Relaxed crystal structures

AlSb2S4Cl (C2/m), relaxed in r2SCAN+rVV10:
{"group": "C2/m", "cell": {"a": 11.988, "b": 3.674, "c": 9.115, "beta": 118.59}, "sites": [["Al", "2a", 0, 0, 0], ["Sb", "4i", 0.2074, 0, 0.7495], ["S", "4i", 0.1602, 0, 0.2896], ["S", "4i", 0.3879, 0, 0.0529], ["Cl", "2d", 0, 0.5, 0.5]]}

Sb3S4Cl (C2/m), relaxed in r2SCAN+rVV10:
{"group": "C2/m", "cell": {"a": 12.546, "b": 3.901, "c": 8.282, "beta": 113.63}, "sites": [["Sb", "2a", 0, 0, 0], ["Sb", "4i", 0.2091, 0, 0.7224], ["S", "4i", 0.1695, 0, 0.3301], ["S", "4i", 0.3655, 0, 0.0524], ["Cl", "2d", 0, 0.5, 0.5]]}

SbSCl (Pnma), relaxed in r2SCAN+rVV10:
{"group": "Pnma", "cell": {"a": 7.953, "b": 3.877, "c": 9.831}, "sites": [["Sb", "4c", 0.1206, 0.25, 0.1356], ["S", "4c", 0.8284, 0.25, 0.0437], ["Cl", "4c", 0.5195, 0.25, 0.8071]]}

Sb3S4Cl (P21/m), relaxed in r2SCAN+rVV10:
{"group": "P2_1/m", "cell": {"a": 10.225, "b": 3.853, "c": 11.058, "beta": 110.57}, "sites": [["Sb", "2e", 0.1803, 0.75, 0.022], ["Sb", "2e", 0.0368, 0.25, 0.6878], ["Sb", "2e", 0.4156, 0.25, 0.6033], ["S", "2e", 0.9446, 0.75, 0.8567], ["S", "2e", 0.2507, 0.25, 0.8907], ["S", "2e", 0.149, 0.75, 0.6082], ["S", "2e", 0.6484, 0.25, 0.5756], ["Cl", "2e", 0.5427, 0.75, 0.7864]]}

Sb3S4Cl (P21), relaxed in r2SCAN+rVV10:
{"group": "P2_1", "cell": {"a": 10.189, "b": 3.876, "c": 11.043, "beta": 110.51}, "sites": [["Sb", "2a", 0.1807, 0.762, 0.022], ["Sb", "2a", 0.0358, 0.2617, 0.6881], ["Sb", "2a", 0.4139, 0.3421, 0.6023], ["S", "2a", 0.9442, 0.7565, 0.8568], ["S", "2a", 0.2507, 0.2586, 0.8907], ["S", "2a", 0.148, 0.7565, 0.6085], ["S", "2a", 0.6491, 0.2969, 0.5776], ["Cl", "2a", 0.5409, 0.7689, 0.7879]]}

Sb2S3 (P21/m), relaxed in r2SCAN+rVV10:
{"group": "P2_1/m", "cell": {"a": 5.888, "b": 3.822, "c": 11.247, "beta": 98.77}, "sites": [["Sb", "2e", 0.0497, 0.25, 0.3418], ["Sb", "2e", 0.2844, 0.75, 0.0672], ["S", "2e", 0.2486, 0.75, 0.4632], ["S", "2e", 0.4002, 0.25, 0.2268], ["S", "2e", 0.895, 0.75, 0.114]]}

Sb2S3 (Pnma), relaxed in r2SCAN+rVV10:
{"group": "Pnma", "cell": {"a": 22.961, "b": 3.836, "c": 11.225}, "sites": [["Sb", "4c", 0.1377, 0.25, 0.7179], ["Sb", "4c", 0.1118, 0.75, 0.3828], ["Sb", "4c", 0.2014, 0.75, 0.0027], ["Sb", "4c", 0.0553, 0.25, 0.0831], ["S", "4c", 0.1844, 0.75, 0.599], ["S", "4c", 0.0598, 0.25, 0.4812], ["S", "4c", 0.2284, 0.25, 0.8437], ["S", "4c", 0.025, 0.75, 0.23], ["S", "4c", 0.1031, 0.75, 0.914], ["S", "4c", 0.1545, 0.25, 0.1598]]}

Sb2S3 (Pnma), relaxed in r2SCAN+rVV10:
{"group": "Pnma", "cell": {"a": 10.775, "b": 3.856, "c": 12.592}, "sites": [["Sb", "4c", 0.6702, 0.25, 0.0391], ["Sb", "4c", 0.969, 0.75, 0.1355], ["S", "4c", 0.5482, 0.75, 0.122], ["S", "4c", 0.8146, 0.25, 0.2004], ["S", "4c", 0.8662, 0.75, 0.9594]]}

Sb2S3 (Pnma), no spin, relaxed in r2SCAN+rVV10:
{"group": "Pnma", "cell": {"a": 11.479, "b": 3.842, "c": 11.214}, "sites": [["Sb", "4c", 0.0289, 0.25, 0.1732], ["Sb", "4c", 0.3526, 0.25, 0.965], ["S", "4c", 0.0496, 0.25, 0.6223], ["S", "4c", 0.2045, 0.25, 0.3091], ["S", "4c", 0.376, 0.25, 0.5608]]}

Sb2S3 (P21/m), relaxed in r2SCAN+rVV10:
{"group": "P2_1/m", "cell": {"a": 17.241, "b": 3.837, "c": 11.221, "beta": 93.01}, "sites": [["Sb", "2e", 0.1838, 0.25, 0.2974], ["Sb", "2e", 0.1493, 0.75, 0.6289], ["Sb", "2e", 0.2684, 0.75, 0.0194], ["Sb", "2e", 0.0738, 0.25, 0.9227], ["Sb", "2e", 0.4805, 0.75, 0.8244], ["Sb", "2e", 0.4014, 0.25, 0.5262], ["S", "2e", 0.2463, 0.75, 0.4209], ["S", "2e", 0.08, 0.25, 0.525], ["S", "2e", 0.3047, 0.25, 0.1812], ["S", "2e", 0.0335, 0.75, 0.7725], ["S", "2e", 0.1373, 0.75, 0.0972], ["S", "2e", 0.2061, 0.25, 0.8572], ["S", "2e", 0.4174, 0.25, 0.9324], ["S", "2e", 0.3634, 0.75, 0.6793], ["S", "2e", 0.5327, 0.25, 0.6251]]}
